Relaxed structures from a DFT study of these cases:
- bis(tert-butylimido)bis(dimethylamido)molybdenum adsorbed on a full inhibitor layer of ethanol (bound by EtOH → C2H5O* + ½ H2; 6.7 per nm²) on bare TiN(100)
- the reaction Mo(NtBu)2(NMe2)2 → Mo(NtBu)2(NMe2)* + NMe2* (Mo(NtBu)2(NMe2)2 = bis(tert-butylimido)bis(dimethylamido)molybdenum) at a full inhibitor layer of ethanol (bound by EtOH → C2H5O* + ½ H2; 6.7 per nm²) on bare TiN(100)
- the reaction [C2H5O]* + Mo(NtBu)2(NMe2)2 → NMe2* + [C2H5O]Mo(NtBu)2(NMe2) (Mo(NtBu)2(NMe2)2 = bis(tert-butylimido)bis(dimethylamido)molybdenum) at a full inhibitor layer of ethanol (bound by EtOH → C2H5O* + ½ H2; 6.7 per nm²) on bare TiN(100)
- bis(tert-butylimido)bis(dimethylamido)molybdenum adsorbed on a full inhibitor layer of ethanol (bound by EtOH → C2H5O* + ½ H2; 6.7 per nm²), less one molecule per cell, on bare TiN(100)
- the reaction Mo(NtBu)2(NMe2)2 → Mo(NtBu)2(NMe2)* + NMe2* (Mo(NtBu)2(NMe2)2 = bis(tert-butylimido)bis(dimethylamido)molybdenum) at a full inhibitor layer of ethanol (bound by EtOH → C2H5O* + ½ H2; 6.7 per nm²), less one molecule per cell, on bare TiN(100)
- the reaction [C2H5O]* + Mo(NtBu)2(NMe2)2 → NMe2* + [C2H5O]Mo(NtBu)2(NMe2) (Mo(NtBu)2(NMe2)2 = bis(tert-butylimido)bis(dimethylamido)molybdenum) at a full inhibitor layer of ethanol (bound by EtOH → C2H5O* + ½ H2; 6.7 per nm²), less one molecule per cell, on bare TiN(100)

They can include metastable forms and reference structures, such as a clean host or a free molecule. Learned potentials proposed many of the starting structures, and made any amorphous part.

A slab (C22H56N81O10Ti80), relaxed in r2SCAN+rVV10 with the first 80 atoms held:
249
Lattice="13.3585 0 0 0 13.3585 0 0 0 32.5" pbc="T T F"
N 0 0 6
N 6.679 0 6
Ti 4.676 0.668 6
Ti 11.355 0.668 6
N 2.672 1.336 6
N 9.351 1.336 6
Ti 0.668 2.004 6
Ti 7.347 2.004 6
N 5.343 2.672 6
N 12.023 2.672 6
Ti 3.34 3.34 6
Ti 10.019 3.34 6
N 1.336 4.008 6
N 8.015 4.008 6
Ti 6.011 4.676 6
Ti 12.691 4.676 6
N 4.008 5.343 6
N 10.687 5.343 6
Ti 2.004 6.011 6
Ti 8.683 6.011 6
N 0 6.679 6
N 6.679 6.679 6
Ti 4.676 7.347 6
Ti 11.355 7.347 6
N 2.672 8.015 6
N 9.351 8.015 6
Ti 0.668 8.683 6
Ti 7.347 8.683 6
N 5.343 9.351 6
N 12.023 9.351 6
Ti 3.34 10.019 6
Ti 10.019 10.019 6
N 1.336 10.687 6
N 8.015 10.687 6
Ti 6.011 11.355 6
Ti 12.691 11.355 6
N 4.008 12.023 6
N 10.687 12.023 6
Ti 2.004 12.691 6
Ti 8.683 12.691 6
Ti 0 0 8.112
Ti 6.679 0 8.112
N 4.676 0.668 8.112
N 11.355 0.668 8.112
Ti 2.672 1.336 8.112
Ti 9.351 1.336 8.112
N 0.668 2.004 8.112
N 7.347 2.004 8.112
Ti 5.343 2.672 8.112
Ti 12.023 2.672 8.112
N 3.34 3.34 8.112
N 10.019 3.34 8.112
Ti 1.336 4.008 8.112
Ti 8.015 4.008 8.112
N 6.011 4.676 8.112
N 12.691 4.676 8.112
Ti 4.008 5.343 8.112
Ti 10.687 5.343 8.112
N 2.004 6.011 8.112
N 8.683 6.011 8.112
Ti 0 6.679 8.112
Ti 6.679 6.679 8.112
N 4.676 7.347 8.112
N 11.355 7.347 8.112
Ti 2.672 8.015 8.112
Ti 9.351 8.015 8.112
N 0.668 8.683 8.112
N 7.347 8.683 8.112
Ti 5.343 9.351 8.112
Ti 12.023 9.351 8.112
N 3.34 10.019 8.112
N 10.019 10.019 8.112
Ti 1.336 10.687 8.112
Ti 8.015 10.687 8.112
N 6.011 11.355 8.112
N 12.691 11.355 8.112
Ti 4.008 12.023 8.112
Ti 10.687 12.023 8.112
N 2.004 12.691 8.112
N 8.683 12.691 8.112
Ti 4.677 0.64 10.22
Ti 11.364 0.719 10.225
N 9.349 1.334 10.243
Ti 0.67 2.003 10.221
Ti 7.35 2.008 10.226
N 5.346 2.674 10.244
Ti 3.342 3.33 10.22
Ti 10.02 3.369 10.23
N 1.331 4.02 10.238
Ti 12.647 4.635 10.222
Ti 6.017 4.711 10.221
Ti 2.042 6.039 10.211
Ti 8.676 5.983 10.231
N 0 6.666 10.236
Ti 4.668 7.322 10.221
Ti 11.347 7.359 10.229
N 9.345 8.005 10.238
Ti 0.667 8.684 10.216
Ti 7.351 8.681 10.232
N 5.345 9.351 10.245
Ti 3.337 10.009 10.22
Ti 10.018 10.016 10.226
N 1.34 10.699 10.23
Ti 12.681 11.32 10.216
Ti 6.019 11.382 10.222
N 10.684 12.034 10.236
Ti 2.041 12.723 10.21
Ti 8.646 12.657 10.211
N 0.003 13.35 10.235
N 6.678 0.005 10.263
N 2.678 1.342 10.255
N 12.019 2.672 10.255
N 8.011 4.004 10.261
N 4.01 5.337 10.265
N 10.683 5.35 10.275
N 6.68 6.686 10.265
N 2.673 8.021 10.256
N 12.021 9.346 10.256
N 8.013 10.677 10.261
N 4.012 12.016 10.265
Ti 0.002 0.015 12.211
Ti 9.348 1.339 12.213
Ti 5.341 2.669 12.214
Ti 1.336 3.989 12.208
Ti 13.354 6.695 12.203
Ti 9.362 8.026 12.236
Ti 5.341 9.352 12.216
Ti 1.332 10.68 12.207
Ti 10.696 12.01 12.208
N 4.676 0.681 12.313
N 0.675 2.003 12.297
N 7.347 2 12.301
N 3.332 3.329 12.308
N 10.011 3.33 12.319
N 6.01 4.666 12.304
N 12.705 4.668 12.331
N 1.985 6.013 12.314
N 8.673 6.019 12.303
N 4.665 7.364 12.311
N 11.37 7.363 12.314
N 0.662 8.687 12.3
N 7.345 8.691 12.322
N 3.333 10.009 12.305
N 10.033 10.019 12.314
N 6.021 11.338 12.304
N 12.697 11.37 12.339
N 1.992 12.69 12.317
N 8.699 12.692 12.324
N 11.35 0.661 12.361
Ti 3.985 5.355 12.536
Ti 3.996 12.034 12.527
Ti 2.672 1.344 12.57
Ti 12.024 2.645 12.608
Ti 7.999 4.008 12.574
Ti 10.693 5.339 12.561
Ti 6.683 6.676 12.573
Ti 2.665 8.027 12.567
Ti 12.035 9.362 12.566
Ti 8.013 10.674 12.572
Ti 6.697 13.352 12.565
O 4.039 11.855 14.345
O 6.672 0.114 14.378
O 2.553 1.267 14.393
O 8.012 3.911 14.374
O 3.987 5.181 14.353
O 10.74 5.509 14.357
O 6.617 6.788 14.375
O 2.518 7.977 14.387
O 12.15 9.455 14.397
O 8.155 10.703 14.387
N 12.111 2.546 14.544
H 10 8.227 14.571
H 4.423 3.204 14.668
H 13.196 4.339 14.72
H 4.483 9.883 14.671
H 10.904 0.854 14.865
H 0.718 0.622 15.019
H 1.838 6.163 15.036
H 2.012 12.757 15.02
H 4.934 0.874 15.141
H 6.318 1.994 15.097
H 8.739 7.031 15.072
H 0.647 7.494 15.068
H 4.961 7.713 15.126
H 0.669 9.916 15.092
H 10.048 11.082 15.067
H 12.859 11.252 15.087
C 1.786 0.449 15.238
C 4.536 4.184 15.168
H 6.482 8.651 15.201
C 4.62 10.869 15.152
H 5.698 11.061 15.233
H 8.892 12.446 15.151
C 6.019 0.953 15.296
H 8.623 2.197 15.308
C 12.957 3.447 15.302
H 9.792 3.535 15.273
H 5.609 4.38 15.294
C 1.705 7.231 15.254
C 9.707 7.472 15.315
C 6.04 7.649 15.325
C 12.968 10.171 15.28
C 9.001 11.36 15.29
C 11.554 1.536 15.416
C 8.732 3.292 15.402
C 10.768 6.394 15.436
H 11.765 6.853 15.507
H 0.537 2.959 15.604
H 12.337 0.934 15.905
H 10.967 1.99 16.227
H 12.449 3.788 16.217
H 2.755 3.907 16.34
H 9.62 8.025 16.253
H 10.604 5.817 16.357
H 2.888 10.626 16.404
C 3.817 4.108 16.5
C 3.957 10.819 16.514
C 6.377 0.584 16.722
C 2.072 0.738 16.698
C 6.277 7.155 16.739
C 2.062 7.507 16.701
C 12.606 9.863 16.72
C 8.661 10.985 16.719
C 8.235 3.753 16.759
H 8.327 4.837 16.839
H 3.135 0.596 16.9
H 7.455 0.658 16.887
H 7.185 3.49 16.903
H 5.885 6.145 16.863
H 3.115 7.276 16.87
H 12.724 8.798 16.926
H 8.784 9.913 16.877
H 11.567 10.137 16.915
H 7.625 11.246 16.938
H 6.066 12.92 16.94
H 1.805 1.76 16.967
H 7.341 7.142 16.98
H 1.895 8.555 16.955
H 4.084 11.764 17.044
H 4.228 3.3 17.11
H 3.912 5.045 17.051
H 4.39 10.018 17.119
H 1.506 0.052 17.335
H 5.875 1.252 17.425
H 1.459 6.886 17.367
H 13.249 10.421 17.405
H 9.306 11.519 17.42
H 5.773 7.813 17.453
H 8.82 3.29 17.558

A molecule (C12H29MoN3O), relaxed in r2SCAN+rVV10:
46
C12H29MoN3O
C 2.269 2.585 -1.284
C 1.03 2.481 -2.151
O -0.128 2.267 -1.374
H 3.153 2.779 -1.896
H 2.426 1.654 -0.735
H 2.162 3.394 -0.56
H 0.881 3.412 -2.711
H 1.143 1.666 -2.878
Mo -0.723 0.679 -0.49
C 0.091 -3.014 -0.657
C 0.776 -1.895 -1.449
C 0.836 -2.265 -2.935
C 2.19 -1.653 -0.913
N -0.002 -0.69 -1.314
H 0.032 -2.747 0.399
H 0.649 -3.948 -0.755
H -0.923 -3.173 -1.029
H 1.303 -1.461 -3.506
H 1.417 -3.179 -3.078
H -0.169 -2.426 -3.327
H 2.149 -1.357 0.136
H 2.675 -0.854 -1.477
H 2.795 -2.558 -1
C -0.673 1.291 3.522
C 0.247 0.575 2.525
C 1.64 1.214 2.546
C 0.344 -0.911 2.881
N -0.314 0.727 1.211
H -0.762 2.346 3.263
H -1.668 0.844 3.506
H -0.272 1.21 4.535
H 2.296 0.713 1.833
H 1.576 2.268 2.271
H 2.081 1.136 3.542
H -0.641 -1.378 2.825
H 0.734 -1.039 3.894
H 1.01 -1.426 2.187
C -3.587 0.886 0.434
N -2.667 0.495 -0.617
C -3.328 -0.256 -1.666
H -4.393 1.51 0.025
H -3.071 1.456 1.203
H -4.053 0.006 0.901
H -2.615 -0.554 -2.432
H -4.111 0.35 -2.139
H -3.806 -1.161 -1.262
